Relaxed structures: Ti(0001) on Li2O(111) (antifluorite structure)

The metal film is strained to fit the substrate, and the learned potential PET-MAD placed it. DFT then relaxed the substrate's upper half and the film's two nearest planes, with the rest of the film rigid.

The strained film alone (36 Ti atoms), relaxed in r2SCAN+rVV10:
36
Lattice="-1.6129 8.3807 0 -6.4515 -5.5872 0 0 0 30.3996" pbc="T T F"
Ti -3.894 -1.967 17.729
Ti -4.44 0.798 17.747
Ti -6.025 -3.845 17.779
Ti -7.11 1.747 17.773
Ti -2.281 2.655 17.773
Ti -2.829 5.48 17.781
Ti -6.582 -1.052 18.045
Ti -1.755 -0.123 18.042
Ti -4.96 3.605 18.035
Ti -5.438 -2.376 20.111
Ti -3.472 -0.457 20.096
Ti -6.015 0.6 20.11
Ti -1.162 1.53 20.103
Ti -3.826 2.268 20.092
Ti -6.681 3.272 20.108
Ti -1.861 4.202 20.094
Ti -4.405 5.267 20.093
Ti -2.206 6.94 20.106
Ti -6.047 -3.849 22.552
Ti -3.897 -1.987 22.552
Ti -6.585 -1.056 22.552
Ti -1.746 -0.124 22.552
Ti -4.434 0.807 22.552
Ti -7.122 1.738 22.552
Ti -2.284 2.669 22.552
Ti -4.972 3.6 22.552
Ti -2.821 5.463 22.552
Ti -5.51 -2.297 24.865
Ti -3.359 -0.435 24.865
Ti -6.047 0.497 24.865
Ti -1.209 1.428 24.865
Ti -3.897 2.359 24.865
Ti -6.585 3.29 24.865
Ti -1.746 4.221 24.865
Ti -4.434 5.152 24.865
Ti -2.284 7.015 24.865

The substrate's slab alone (56 Li and 28 O atoms), relaxed in r2SCAN+rVV10:
84
Lattice="-1.6129 8.3807 0 -6.4515 -5.5872 0 0 0 30.3996" pbc="T T F"
Li -6.456 -3.728 5.5
Li -4.843 -0.935 5.5
Li -1.618 -0.935 5.5
Li -6.456 1.859 5.5
Li -3.231 1.859 5.5
Li -4.843 4.652 5.5
Li -1.618 4.652 5.5
O -6.455 -1.866 6.133
O -3.229 -1.866 6.133
O -4.842 0.928 6.133
O -1.616 0.928 6.133
O -6.455 3.721 6.133
O -3.229 3.721 6.133
O -1.616 6.515 6.133
Li -4.843 -2.796 6.797
Li -6.456 -0.002 6.797
Li -3.23 -0.002 6.797
Li -0.005 -0.002 6.797
Li -4.843 2.791 6.797
Li -1.617 2.791 6.797
Li -3.23 5.585 6.797
Li -6.452 -1.864 8.118
Li -3.226 -1.864 8.118
Li -4.839 0.929 8.118
Li -1.613 0.929 8.118
Li -6.452 3.723 8.118
Li -3.226 3.723 8.118
Li -1.613 6.516 8.118
O -4.837 -2.793 8.782
O -6.449 0 8.782
O -3.224 0 8.782
O -8.062 2.794 8.782
O -4.837 2.794 8.782
O -1.611 2.794 8.782
O -3.224 5.588 8.782
Li -6.452 -3.725 9.442
Li -4.839 -0.931 9.442
Li -1.613 -0.931 9.442
Li -6.452 1.862 9.442
Li -3.226 1.862 9.442
Li -4.839 4.656 9.442
Li -1.613 4.656 9.442
Li -4.839 -2.794 10.759
Li -6.452 0 10.759
Li -3.226 0 10.759
Li 0 0 10.759
Li -4.839 2.794 10.759
Li -1.613 2.794 10.759
Li -3.226 5.587 10.759
O -6.449 -3.725 11.419
O -4.836 -0.931 11.419
O -1.611 -0.931 11.419
O -6.449 1.863 11.419
O -3.224 1.863 11.419
O -4.836 4.656 11.419
O -1.611 4.656 11.419
Li -6.451 -1.86 12.083
Li -3.225 -1.86 12.083
Li -4.838 0.933 12.083
Li -1.612 0.934 12.083
Li -6.451 3.727 12.083
Li -3.225 3.727 12.083
Li -1.612 6.521 12.083
Li -6.454 -3.723 13.407
Li -4.841 -0.929 13.407
Li -1.615 -0.929 13.407
Li -6.454 1.865 13.407
Li -3.228 1.865 13.407
Li -4.841 4.658 13.407
Li -1.615 4.658 13.407
O -6.452 -1.858 14.068
O -3.226 -1.858 14.068
O -4.839 0.936 14.068
O -1.613 0.936 14.068
O -6.452 3.729 14.068
O -3.226 3.729 14.068
O -1.613 6.523 14.068
Li -4.839 -2.791 14.705
Li -6.452 0.003 14.705
Li -3.226 0.003 14.705
Li 0 0.003 14.705
Li -4.839 2.797 14.705
Li -1.613 2.797 14.705
Li -3.226 5.59 14.705

The strained film alone (36 Ti atoms), relaxed in r2SCAN+rVV10:
36
Lattice="-1.6129 8.3807 0 -6.4515 -5.5872 0 0 0 30.3996" pbc="T T F"
Ti -5.845 -3.789 16.911
Ti -3.694 -1.927 16.911
Ti -6.383 -0.996 16.911
Ti -1.544 -0.064 16.911
Ti -4.232 0.867 16.911
Ti -6.92 1.798 16.911
Ti -2.082 2.729 16.911
Ti -4.77 3.66 16.911
Ti -2.619 5.523 16.911
Ti -5.305 -2.238 19.135
Ti -3.154 -0.375 19.135
Ti -5.842 0.556 19.135
Ti -1.004 1.487 19.135
Ti -3.692 2.418 19.135
Ti -6.38 3.349 19.135
Ti -1.541 4.281 19.135
Ti -4.229 5.212 19.135
Ti -2.079 7.074 19.135
Ti -5.84 -3.786 21.583
Ti -3.689 -1.924 21.583
Ti -6.377 -0.993 21.583
Ti -1.539 -0.062 21.583
Ti -4.227 0.87 21.583
Ti -6.915 1.801 21.583
Ti -2.076 2.732 21.583
Ti -4.764 3.663 21.583
Ti -2.614 5.525 21.583
Ti -5.302 -2.234 23.896
Ti -3.152 -0.372 23.896
Ti -5.84 0.559 23.896
Ti -1.001 1.49 23.896
Ti -3.689 2.422 23.896
Ti -6.377 3.353 23.896
Ti -1.539 4.284 23.896
Ti -4.227 5.215 23.896
Ti -2.076 7.078 23.896
